Relaxed structures from a DFT study of interstitial H in amorphous In-Ga-Zn oxide (In:Ga:Zn = 1:1:2)

They can include metastable forms and reference structures, such as a clean host or a free molecule. Learned potentials proposed many of the starting structures, and made any amorphous part.

A periodic cell (Ga18HIn18O90Zn36, charge +1), relaxed in r2SCAN:
163
Lattice="12.801 0 0 0 12.801 0 0 0 12.801" pbc="T T T"
O 1.837 3.669 0.089
O 10.47 6.285 0.116
In 4.093 8.583 0.069
Zn 1.397 7.273 0.24
O 3.538 0.625 0.342
O 8.694 11.596 0.426
Zn 3.426 4.788 0.504
O 10.281 8.972 0.649
O 5.446 10.241 0.633
O 8.643 2.029 0.668
O 6.004 2.503 0.655
Zn 0.455 2.461 0.773
O 2.172 9.145 0.821
O 7.467 4.939 0.98
O 11.633 3.385 1.163
Zn 11.73 5.225 1.156
O 10.99 0.297 1.331
Zn 5.158 0.943 1.329
O 0.124 11.049 1.361
O 0.349 6.444 1.544
Zn 9.54 7.415 1.623
Ga 7.47 3.199 1.659
O 7.612 7.816 1.682
Zn 11.317 9.964 1.822
Ga 2.61 0.576 1.934
O 0.862 0.991 1.944
O 4.773 7.809 1.91
In 10.289 2.094 2.049
O 4.601 4.763 2.066
Zn 6.431 9.578 2.164
In 6.209 6.202 2.255
Zn 8.968 11.71 2.296
O 3.016 11.633 2.483
Ga 12.357 12.569 2.554
In 1.6 10.087 2.718
O 3.743 1.762 2.764
O 8.95 3.406 2.847
O 5.789 12.658 2.824
O 10.662 6.41 2.886
Ga 12.412 7.092 3.085
O 12.489 8.948 3.106
Ga 4.444 3.344 3.21
O 7.893 10.356 3.171
O 10.759 11.35 3.252
O 8.522 0.51 3.445
O 6.325 2.776 3.596
Ga 4.247 8.335 3.61
Ga 4.474 11.592 3.644
O 11.466 1.213 3.757
O 5.213 9.903 3.786
O 7.569 5.582 3.899
Ga 6.778 0.92 3.957
O 0.559 11.632 3.972
In 9.669 4.912 4.052
O 2.522 8.721 4.068
O 5.107 6.898 4.343
O 11.647 4.028 4.563
O 0.432 6.495 4.581
O 3.625 4.007 4.748
In 10.065 0.043 4.788
Ga 12.388 2.387 4.841
Ga 8.198 9.84 4.815
In 11.903 10.224 4.775
O 1.334 1.835 4.969
O 9.985 9.276 4.981
Zn 7.052 3.97 5.082
O 3.618 12.175 5.147
Zn 6.806 6.742 5.241
Zn 1.746 12.606 5.227
Zn 4.315 5.594 5.59
O 6.275 0.504 5.704
In 1.555 7.789 5.737
Ga 2.48 3.012 5.804
O 8.834 3.693 5.825
O 10.145 6.236 5.789
O 7.729 8.28 5.829
In 12.259 5.387 6.053
Ga 9.616 7.911 6.123
O 0.182 9.241 6.218
O 11.118 11.634 6.18
O 9.05 0.665 6.448
O 6.141 5.27 6.431
Zn 4.417 0.372 6.524
O 7.957 10.783 6.486
O 11.729 1.912 6.565
O 3.141 6.716 6.646
O 1.261 4.067 6.799
O 3.66 2.182 6.922
Ga 7.499 12.627 6.87
Zn 9.776 2.373 6.978
Zn 9.365 4.999 7.15
O 1.221 12.236 7.082
Zn 12.285 0.139 7.155
Zn 9.902 10.603 7.339
O 0.399 6.718 7.407
Zn 6.892 9.342 7.43
Zn 0.892 10.45 7.552
O 11.19 4.491 7.699
Zn 12.644 3.1 7.833
O 10.084 8.581 7.769
Zn 1.942 5.505 8.021
Zn 3.753 7.939 7.999
Zn 6.568 5.963 8.201
Zn 11.959 7.905 8.248
O 5.132 9.37 8.276
O 2.45 9.486 8.254
O 4.356 12.745 8.419
O 8.398 5.427 8.7
O 7.308 7.95 8.714
O 7.373 12.572 8.67
In 3.71 2.118 8.947
O 9.501 2.162 8.921
O 10.283 11.506 8.989
O 12.075 0.583 9.146
O 12.664 9.554 9.1
In 3.748 10.862 9.19
H 11.386 12.658 9.179
Zn 9.06 0.236 9.409
O 2.548 6.802 9.363
Zn 8.536 3.676 9.642
O 2.826 4.14 9.553
Zn 11.4 5.05 9.61
O 5.207 6.304 9.563
In 9.135 7.476 9.585
O 12.688 3.501 9.725
O 11.174 6.896 9.849
Zn 5.942 0.23 9.854
In 1.676 8.553 10.034
Ga 11.262 10.342 10.03
In 5.764 8.44 10.144
O 5.324 2.04 10.236
O 2.34 1.297 10.283
Zn 0.738 0.082 10.374
In 11.092 2.209 10.491
Ga 3.6 5.671 10.508
O 10.066 9.143 10.749
O 3.68 9.069 10.77
O 1.97 11.388 10.8
O 4.866 11.607 10.809
O 10.165 4.067 10.858
In 1.534 3.111 10.968
O 7.321 3.971 11.113
O 9.806 0.617 11.226
Zn 6.304 5.731 11.257
O 8.147 6.749 11.324
O 7.246 9.711 11.35
O 12.07 11.303 11.376
Zn 3.343 12.712 11.466
O 12.69 1.483 11.745
Ga 5.792 3.031 11.696
O 4.672 4.534 11.713
O 0.361 8.387 11.691
O 6.823 0.079 11.791
Zn 11.214 7.768 11.818
O 5.657 7.449 12.017
Ga 6.213 11.136 12.049
O 2.934 6.45 12.201
Zn 9.146 10.054 12.204
In 8.948 5.013 12.274
In 0.929 10.387 12.361
Zn 11.399 12.784 12.358
Ga 8.441 0.497 12.504
Zn 7.387 8.083 12.602

A periodic cell (Ga18HIn18O90Zn36, charge +1), relaxed in HSE06:
163
Lattice="12.801 0 0 0 12.801 0 0 0 12.801" pbc="T T T"
O 1.847 3.657 0.071
O 10.472 6.281 0.099
In 4.106 8.601 0.072
Zn 1.412 7.28 0.24
O 3.557 0.603 0.367
O 8.731 11.603 0.435
Zn 3.436 4.773 0.506
O 8.706 2.027 0.621
O 6.062 2.49 0.642
O 10.277 8.964 0.648
O 5.466 10.229 0.624
Zn 0.47 2.465 0.779
O 2.186 9.155 0.813
O 7.51 4.953 0.951
O 11.662 3.394 1.207
Zn 11.722 5.235 1.158
O 11.018 0.311 1.328
Zn 5.146 0.992 1.374
O 0.127 11.037 1.357
O 0.34 6.463 1.534
Ga 7.545 3.205 1.562
Zn 9.534 7.401 1.612
O 7.602 7.792 1.678
Zn 11.307 9.971 1.821
Ga 2.613 0.573 1.943
O 0.869 0.984 1.943
O 4.781 7.796 1.899
In 10.316 2.098 2.037
O 4.625 4.744 2.077
Zn 6.412 9.554 2.179
In 6.215 6.181 2.252
Zn 8.913 11.703 2.317
O 2.997 11.634 2.507
Ga 12.361 12.567 2.548
O 3.722 1.801 2.741
In 1.589 10.086 2.71
O 8.935 3.371 2.834
O 10.653 6.383 2.874
O 5.756 12.677 2.862
Ga 12.395 7.093 3.072
O 12.472 8.946 3.106
O 7.873 10.327 3.19
O 10.738 11.352 3.243
Ga 4.449 3.35 3.26
O 8.481 0.488 3.472
Ga 4.233 8.322 3.589
O 6.264 2.76 3.729
Ga 4.455 11.59 3.662
O 11.452 1.216 3.76
O 5.177 9.896 3.779
O 7.565 5.567 3.89
Ga 6.747 0.926 4.003
In 9.65 4.889 4.044
O 2.504 8.698 4.026
O 0.545 11.629 3.958
O 5.1 6.9 4.333
O 11.625 4.023 4.574
O 0.41 6.487 4.565
In 10.053 0.042 4.768
Ga 12.373 2.386 4.847
O 3.596 4.024 4.771
Ga 8.205 9.832 4.83
In 11.895 10.234 4.762
O 1.319 1.85 4.981
O 9.987 9.277 4.994
Zn 7.033 3.968 5.12
Zn 6.801 6.74 5.219
O 3.603 12.183 5.159
Zn 1.729 12.604 5.23
Zn 4.304 5.616 5.595
O 6.265 0.469 5.742
In 1.533 7.784 5.692
Ga 2.464 3.019 5.821
O 8.829 3.697 5.829
O 10.136 6.235 5.768
O 7.732 8.269 5.827
In 12.245 5.389 6.039
Ga 9.615 7.904 6.119
O 0.217 9.267 6.173
O 11.1 11.636 6.153
O 9.045 0.655 6.428
O 6.129 5.295 6.438
Zn 4.406 0.372 6.543
O 7.96 10.768 6.494
O 11.723 1.917 6.569
O 3.119 6.758 6.628
O 1.251 4.084 6.804
O 3.631 2.182 6.948
Ga 7.51 12.61 6.879
Zn 9.766 2.359 6.967
Zn 9.375 5.006 7.141
O 1.187 12.232 7.071
Zn 12.255 0.135 7.154
Zn 9.916 10.591 7.33
O 0.378 6.732 7.373
Zn 6.892 9.33 7.435
Zn 0.907 10.438 7.542
O 11.196 4.512 7.695
Zn 12.636 3.117 7.829
O 10.082 8.566 7.762
Zn 1.925 5.544 8.002
Zn 3.728 7.97 7.989
Zn 6.572 5.961 8.212
Zn 11.952 7.89 8.271
O 5.136 9.367 8.292
O 2.463 9.522 8.291
O 4.352 12.743 8.441
O 8.403 5.425 8.692
O 7.308 7.951 8.727
O 7.393 12.571 8.674
O 9.513 2.161 8.915
In 3.718 2.123 8.962
O 10.318 11.498 8.973
O 12.676 9.536 9.098
O 12.088 0.582 9.153
In 3.772 10.867 9.211
H 11.411 12.655 9.194
Zn 9.089 0.225 9.395
O 2.543 6.815 9.361
Zn 8.541 3.673 9.632
O 2.829 4.144 9.566
Zn 11.386 5.044 9.61
O 5.202 6.301 9.57
In 9.132 7.493 9.586
O 12.686 3.501 9.728
Zn 5.959 0.23 9.855
O 11.153 6.89 9.855
In 1.696 8.565 10.045
Ga 11.284 10.338 10.027
In 5.761 8.428 10.143
O 5.334 2.042 10.233
O 2.353 1.318 10.296
Zn 0.757 0.1 10.382
In 11.098 2.206 10.481
Ga 3.594 5.673 10.509
O 10.077 9.15 10.739
O 3.688 9.072 10.782
O 1.975 11.405 10.835
O 4.877 11.613 10.819
O 10.167 4.051 10.856
In 1.531 3.123 10.958
O 7.326 3.976 11.104
O 9.833 0.608 11.209
Zn 6.293 5.73 11.255
O 8.139 6.761 11.308
O 7.253 9.701 11.357
O 12.076 11.29 11.382
Zn 3.357 12.724 11.48
O 12.69 1.498 11.737
Ga 5.805 3.036 11.687
O 4.681 4.525 11.717
O 0.381 8.398 11.686
O 6.867 0.053 11.771
Zn 11.219 7.781 11.818
O 5.642 7.453 12.004
Ga 6.227 11.13 12.043
In 8.957 5.045 12.224
O 2.93 6.429 12.194
Zn 9.155 10.055 12.203
In 0.934 10.39 12.364
Zn 11.421 12.791 12.351
Ga 8.475 0.482 12.486
Zn 7.366 8.075 12.602

A periodic cell (Ga18In18O90Zn36), relaxed in r2SCAN:
162
Lattice="12.801 0 0 0 12.801 0 0 0 12.801" pbc="T T T"
O 1.907 3.663 0.145
O 10.539 6.312 0.089
In 4.111 8.576 0.091
Zn 1.411 7.291 0.261
O 3.593 0.564 0.385
O 8.69 11.598 0.428
O 8.766 2.064 0.532
Zn 3.474 4.771 0.561
O 10.281 8.963 0.604
O 5.47 10.234 0.638
O 6.081 2.491 0.651
Zn 0.506 2.472 0.812
O 2.197 9.163 0.817
O 7.541 4.985 0.924
Zn 11.76 5.236 1.149
O 11.691 3.401 1.233
O 11.006 0.283 1.281
O 0.131 11.015 1.336
Zn 5.167 0.992 1.402
Ga 7.598 3.219 1.477
O 0.385 6.442 1.573
Zn 9.567 7.399 1.61
O 7.641 7.799 1.702
Zn 11.315 9.942 1.799
O 0.869 0.947 1.933
O 4.817 7.82 1.948
Ga 2.62 0.551 1.953
In 10.33 2.084 2.022
O 4.664 4.732 2.122
Zn 6.386 9.566 2.201
In 6.25 6.183 2.274
Zn 8.939 11.701 2.307
O 3.004 11.61 2.518
Ga 12.342 12.532 2.533
O 3.719 1.805 2.732
In 1.587 10.062 2.726
O 8.911 3.346 2.818
O 10.656 6.356 2.874
O 5.737 12.668 2.897
Ga 12.405 7.047 3.116
O 12.474 8.908 3.098
O 7.85 10.354 3.182
O 10.741 11.321 3.204
Ga 4.447 3.337 3.314
O 8.484 0.491 3.465
Ga 4.231 8.311 3.648
O 11.46 1.176 3.703
Ga 4.43 11.588 3.716
O 5.172 9.894 3.838
O 6.207 2.722 3.868
O 7.565 5.548 3.917
Ga 6.75 0.9 4.044
O 0.531 11.588 3.968
In 9.657 4.852 4.061
O 2.486 8.662 4.072
O 5.079 6.876 4.391
O 11.624 3.96 4.568
O 0.39 6.419 4.62
In 10.057 0.069 4.798
O 3.531 4.02 4.788
Ga 8.2 9.794 4.803
In 11.869 10.187 4.758
Ga 12.354 2.307 4.867
O 9.969 9.172 4.889
O 1.317 1.8 4.977
Zn 7.018 3.941 5.168
O 3.518 12.152 5.198
Zn 6.785 6.701 5.26
Zn 1.627 12.583 5.314
Zn 4.285 5.571 5.64
O 6.226 0.354 5.755
O 8.82 3.691 5.832
O 10.167 6.173 5.806
In 1.52 7.718 5.756
O 7.723 8.236 5.824
Ga 2.435 2.973 5.851
In 12.272 5.247 6.11
Ga 9.615 7.847 6.08
O 11.017 11.558 6.114
O 0.136 9.174 6.221
O 8.977 0.671 6.429
O 11.621 1.761 6.491
O 6.114 5.263 6.482
O 7.955 10.723 6.484
Zn 4.377 0.328 6.556
O 3.107 6.685 6.688
O 3.656 2.157 6.942
O 1.204 3.951 6.896
Ga 7.492 12.56 6.912
Zn 9.78 2.361 6.97
O 1.015 12.21 7.121
Zn 9.391 4.962 7.184
Zn 9.859 10.529 7.318
O 0.375 6.644 7.441
Zn 6.864 9.31 7.414
Zn 11.987 12.78 7.444
Zn 0.894 10.404 7.529
O 11.188 4.343 7.724
O 10.073 8.551 7.721
Zn 12.645 2.821 7.963
Zn 3.739 7.917 8.015
Zn 1.882 5.418 8.122
Zn 6.579 5.968 8.238
Zn 11.96 7.915 8.203
O 5.122 9.352 8.29
O 2.457 9.472 8.257
O 4.377 12.728 8.453
O 8.409 5.441 8.709
O 7.307 7.96 8.725
O 7.465 12.484 8.717
O 10.484 11.588 8.793
O 9.488 2.162 8.908
O 12.351 1.089 9.045
In 3.76 2.139 8.968
O 12.688 9.523 9.096
In 3.74 10.855 9.236
Zn 9.221 0.224 9.323
O 2.54 6.777 9.4
Zn 8.55 3.667 9.634
O 2.899 4.145 9.577
Zn 11.448 5.101 9.577
O 5.222 6.321 9.605
In 9.148 7.529 9.57
O 12.784 3.724 9.81
O 11.162 6.939 9.839
Zn 6.01 0.205 9.854
In 1.67 8.534 10.031
Ga 11.332 10.454 9.965
Zn 0.794 0.17 10.204
O 5.412 2.042 10.21
In 5.775 8.458 10.164
O 2.436 1.349 10.352
In 11.171 2.25 10.447
Ga 3.627 5.677 10.547
O 10.108 9.262 10.681
O 2.011 11.448 10.741
O 10.185 4.078 10.813
O 3.677 9.068 10.789
O 4.905 11.606 10.83
In 1.557 3.145 11.012
O 7.343 4.007 11.108
O 9.899 0.583 11.173
Zn 6.331 5.751 11.3
O 8.181 6.815 11.323
O 12.17 11.386 11.303
O 7.267 9.722 11.361
Zn 3.389 12.746 11.472
Ga 5.833 3.033 11.68
O 0.386 8.415 11.711
O 6.878 0.09 11.781
O 12.749 1.575 11.777
O 4.708 4.529 11.754
Zn 11.234 7.833 11.783
O 5.686 7.465 12.042
Ga 6.25 11.158 12.076
In 9.018 5.076 12.202
Zn 9.178 10.091 12.168
Zn 11.517 0.056 12.316
O 2.971 6.453 12.251
In 0.986 10.436 12.326
Ga 8.531 0.482 12.436
Zn 7.411 8.124 12.632

A periodic cell (Ga18HIn18O90Zn36, net moment 1 μB), relaxed in r2SCAN:
163
Lattice="12.801 0 0 0 12.801 0 0 0 12.801" pbc="T T T"
O 1.93 3.66 0.127
O 10.515 6.332 0.079
In 4.107 8.592 0.084
Zn 1.408 7.309 0.246
O 3.549 0.518 0.358
O 8.66 11.591 0.423
O 8.767 2.071 0.51
O 6.073 2.471 0.646
Zn 3.471 4.774 0.553
O 10.292 8.981 0.598
O 5.459 10.258 0.625
O 2.193 9.205 0.789
Zn 0.502 2.579 0.899
O 7.532 4.975 0.924
O 11.027 0.292 1.249
Zn 11.718 5.283 1.162
Zn 5.133 0.971 1.374
O 11.712 3.474 1.44
O 0.176 11.066 1.36
Ga 7.59 3.208 1.473
O 0.375 6.473 1.559
Zn 9.566 7.431 1.61
O 7.644 7.805 1.69
Zn 11.342 9.998 1.744
Ga 2.597 0.563 1.941
O 0.861 1.004 1.976
In 10.327 2.078 1.998
O 4.833 7.865 1.954
O 4.67 4.752 2.11
Zn 6.35 9.595 2.199
In 6.255 6.198 2.262
Zn 8.925 11.689 2.296
Ga 12.344 12.57 2.539
O 2.988 11.64 2.552
O 3.709 1.831 2.678
In 1.588 10.085 2.727
O 8.895 3.322 2.82
O 10.65 6.386 2.878
O 5.693 12.677 2.908
Ga 12.403 7.082 3.101
O 12.473 8.942 3.069
O 7.834 10.345 3.174
O 10.733 11.339 3.192
Ga 4.447 3.347 3.289
O 8.46 0.475 3.455
O 11.441 1.185 3.711
Ga 4.233 8.33 3.656
Ga 4.396 11.611 3.762
O 6.197 2.723 3.859
O 7.566 5.548 3.908
O 5.154 9.924 3.867
Ga 6.733 0.902 4.032
In 9.661 4.844 4.039
O 0.521 11.631 4.024
O 2.484 8.675 4.06
O 5.075 6.886 4.386
O 11.62 3.972 4.585
O 0.378 6.466 4.612
In 11.851 10.193 4.726
In 10.038 0.062 4.779
O 3.522 4.026 4.757
Ga 8.184 9.79 4.795
Ga 12.336 2.317 4.872
O 9.959 9.179 4.887
O 1.3 1.795 5.043
Zn 7.016 3.942 5.155
Zn 6.781 6.692 5.254
O 3.476 12.164 5.258
Zn 1.594 12.605 5.401
Zn 4.275 5.573 5.623
O 6.221 0.352 5.748
O 8.816 3.685 5.822
O 10.158 6.169 5.795
In 1.527 7.741 5.755
O 7.717 8.232 5.814
Ga 2.44 3.002 5.851
In 12.266 5.287 6.094
Ga 9.608 7.843 6.069
O 11.014 11.555 6.112
O 0.168 9.232 6.176
O 8.982 0.655 6.43
O 11.609 1.763 6.499
O 6.102 5.258 6.472
O 7.949 10.719 6.478
Zn 4.391 0.367 6.57
O 3.104 6.686 6.679
O 1.22 4.05 6.836
O 3.695 2.213 6.936
Ga 7.487 12.556 6.907
Zn 9.762 2.36 6.967
Zn 9.4 4.951 7.175
Zn 9.849 10.509 7.315
O 0.363 6.69 7.43
Zn 6.864 9.297 7.402
O 1.006 12.249 7.375
Zn 0.87 10.373 7.539
Zn 11.841 12.783 7.46
O 11.208 4.34 7.708
O 10.067 8.54 7.711
Zn 12.677 2.843 7.937
H 1.317 1.852 8.002
Zn 3.745 7.89 8.027
Zn 1.867 5.45 8.118
Zn 6.569 5.958 8.232
Zn 11.937 7.906 8.245
O 2.458 9.454 8.228
O 5.128 9.337 8.278
O 4.341 12.731 8.452
O 8.405 5.434 8.692
O 7.299 7.943 8.71
O 7.438 12.494 8.71
O 10.46 11.582 8.792
O 9.472 2.163 8.904
In 3.759 2.223 8.974
O 12.282 1.042 9.077
O 12.661 9.534 9.101
In 3.778 10.822 9.213
Zn 9.187 0.226 9.345
Zn 1.133 0.051 9.403
O 2.525 6.779 9.406
Zn 8.538 3.669 9.632
O 2.859 4.14 9.612
Zn 11.443 5.092 9.574
O 5.202 6.316 9.595
In 9.134 7.516 9.566
Zn 5.976 0.218 9.849
O 12.769 3.711 9.776
O 11.149 6.926 9.843
In 1.675 8.559 10.025
Ga 11.304 10.461 9.988
O 5.408 2.063 10.199
In 5.784 8.444 10.163
O 2.417 1.3 10.28
In 11.154 2.259 10.454
Ga 3.601 5.67 10.559
O 1.96 11.393 10.594
O 10.069 9.239 10.655
O 10.169 4.094 10.81
O 3.693 9.066 10.768
O 4.877 11.621 10.835
In 1.485 3.05 11.026
O 7.336 4.01 11.105
O 9.917 0.573 11.165
Zn 6.313 5.753 11.3
O 8.154 6.814 11.312
O 7.252 9.726 11.345
Zn 3.293 12.699 11.445
O 12.009 11.242 11.471
O 6.898 0.094 11.745
Ga 5.833 3.035 11.682
O 0.387 8.41 11.694
O 4.71 4.533 11.753
Zn 11.229 7.849 11.776
O 12.656 1.782 11.9
O 5.68 7.469 12.05
Ga 6.248 11.172 12.059
In 8.998 5.086 12.198
Zn 9.195 10.107 12.155
Zn 11.646 0.125 12.271
O 2.978 6.471 12.257
In 0.958 10.457 12.298
Ga 8.553 0.475 12.423
Zn 7.407 8.143 12.625

A periodic cell (Ga18HIn18O90Zn36, net moment 1 μB), relaxed in HSE06:
163
Lattice="12.801 0 0 0 12.801 0 0 0 12.801" pbc="T T T"
O 1.935 3.648 0.106
O 10.509 6.32 0.071
In 4.117 8.603 0.084
Zn 1.42 7.316 0.248
O 3.558 0.497 0.375
O 8.698 11.595 0.437
O 8.792 2.051 0.512
Zn 3.475 4.764 0.547
O 6.104 2.462 0.639
O 10.294 8.973 0.598
O 5.478 10.241 0.618
O 2.205 9.213 0.778
Zn 0.512 2.572 0.89
O 7.556 4.965 0.915
O 11.055 0.308 1.249
Zn 11.721 5.289 1.162
Zn 5.127 0.995 1.392
Ga 7.626 3.2 1.444
O 11.73 3.478 1.438
O 0.18 11.057 1.352
O 0.367 6.492 1.555
Zn 9.561 7.418 1.599
O 7.634 7.778 1.681
Zn 11.333 10.006 1.748
Ga 2.603 0.56 1.948
O 4.836 7.849 1.942
O 0.871 1 1.974
In 10.356 2.089 1.981
O 4.678 4.741 2.118
Zn 6.337 9.575 2.211
In 6.26 6.178 2.252
Zn 8.887 11.684 2.32
Ga 12.351 12.573 2.536
O 2.971 11.64 2.572
O 3.7 1.853 2.666
In 1.579 10.085 2.716
O 8.911 3.311 2.808
O 10.644 6.375 2.873
O 5.668 12.69 2.937
Ga 12.389 7.086 3.094
O 12.46 8.945 3.074
O 7.824 10.315 3.19
O 10.723 11.344 3.188
Ga 4.445 3.348 3.312
O 8.43 0.45 3.492
Ga 4.219 8.319 3.634
O 11.434 1.192 3.71
Ga 4.38 11.606 3.773
O 6.171 2.712 3.914
O 7.562 5.539 3.898
O 5.124 9.916 3.857
In 9.654 4.835 4.036
O 2.469 8.659 4.02
O 0.512 11.635 4.01
Ga 6.712 0.898 4.064
O 5.066 6.892 4.378
O 11.611 3.976 4.594
O 0.36 6.464 4.603
In 11.851 10.209 4.719
In 10.039 0.07 4.77
O 3.52 4.023 4.781
Ga 8.19 9.79 4.813
Ga 12.327 2.322 4.873
O 9.964 9.199 4.918
O 1.288 1.806 5.055
Zn 7.009 3.948 5.172
Zn 6.776 6.697 5.229
O 3.473 12.167 5.269
Zn 1.589 12.606 5.397
Zn 4.266 5.593 5.622
In 1.509 7.742 5.717
O 6.216 0.348 5.779
O 8.812 3.692 5.823
O 10.148 6.178 5.776
O 7.721 8.227 5.813
Ga 2.429 3.006 5.868
In 12.259 5.291 6.089
Ga 9.607 7.845 6.073
O 0.212 9.265 6.136
O 11.016 11.568 6.095
O 8.983 0.645 6.418
O 11.597 1.771 6.493
O 6.095 5.28 6.47
O 7.947 10.714 6.488
Zn 4.384 0.362 6.593
O 3.084 6.724 6.657
O 1.209 4.052 6.846
Ga 7.496 12.552 6.913
O 3.662 2.204 6.971
Zn 9.748 2.352 6.958
Zn 9.402 4.965 7.163
Zn 9.869 10.512 7.303
O 0.346 6.705 7.405
Zn 6.866 9.292 7.41
O 1.001 12.244 7.378
Zn 0.882 10.363 7.544
Zn 11.854 12.797 7.453
O 11.203 4.373 7.705
O 10.066 8.535 7.712
H 1.318 1.746 7.927
Zn 12.65 2.861 7.939
Zn 3.722 7.916 8.014
Zn 1.849 5.476 8.106
Zn 6.572 5.954 8.235
Zn 11.928 7.891 8.271
O 5.13 9.332 8.293
O 2.469 9.481 8.266
O 4.343 12.716 8.472
O 8.405 5.431 8.686
O 7.301 7.946 8.723
O 7.453 12.506 8.711
O 10.483 11.578 8.785
O 9.487 2.167 8.901
In 3.769 2.242 8.994
O 12.306 1.07 9.066
O 12.669 9.519 9.103
In 3.793 10.823 9.237
Zn 9.207 0.226 9.339
Zn 1.135 0.051 9.421
O 2.523 6.789 9.401
Zn 8.546 3.669 9.629
O 2.861 4.144 9.62
Zn 11.42 5.085 9.581
O 5.2 6.31 9.597
In 9.128 7.53 9.574
O 12.765 3.721 9.782
Zn 5.985 0.215 9.851
O 11.125 6.922 9.854
In 1.694 8.564 10.036
Ga 11.318 10.455 9.984
O 5.41 2.062 10.207
In 5.779 8.431 10.16
O 2.42 1.32 10.275
In 11.163 2.258 10.448
Ga 3.597 5.673 10.557
O 1.968 11.403 10.623
O 10.075 9.245 10.65
O 10.166 4.077 10.821
O 3.7 9.066 10.778
O 4.884 11.623 10.845
In 1.475 3.057 11.016
O 7.339 4.008 11.103
O 9.929 0.578 11.16
Zn 6.306 5.748 11.289
O 8.148 6.812 11.304
O 7.256 9.714 11.35
Zn 3.303 12.722 11.447
O 12.027 11.243 11.458
O 6.928 0.066 11.741
Ga 5.842 3.039 11.684
O 0.403 8.418 11.687
O 4.716 4.528 11.751
Zn 11.229 7.854 11.781
O 12.656 1.785 11.884
O 5.664 7.468 12.034
Ga 6.254 11.159 12.051
In 8.996 5.098 12.177
O 2.973 6.458 12.247
Zn 9.199 10.104 12.159
Zn 11.65 0.125 12.264
In 0.961 10.456 12.297
Ga 8.573 0.461 12.422
Zn 7.385 8.127 12.621
